Relaxed crystal structures

AcSe2 (P21/c), relaxed in r2SCAN+rVV10:
{"group": "P2_1/c", "cell": {"a": 8.849, "b": 4.397, "c": 8.743, "beta": 89.95}, "sites": [["Ac", "4e", 0.2233, 0.2206, 0.3718], ["Se", "4e", 0.1348, 0.7421, 0.1249], ["Se", "4e", 0.4982, 0.6696, 0.3865]]}

AcTe2 (P21/c), relaxed in r2SCAN+rVV10:
{"group": "P2_1/c", "cell": {"a": 9.475, "b": 4.669, "c": 9.415, "beta": 90.03}, "sites": [["Ac", "4e", 0.2252, 0.2302, 0.3738], ["Te", "4e", 0.1339, 0.7454, 0.1249], ["Te", "4e", 0.4991, 0.6986, 0.3787]]}
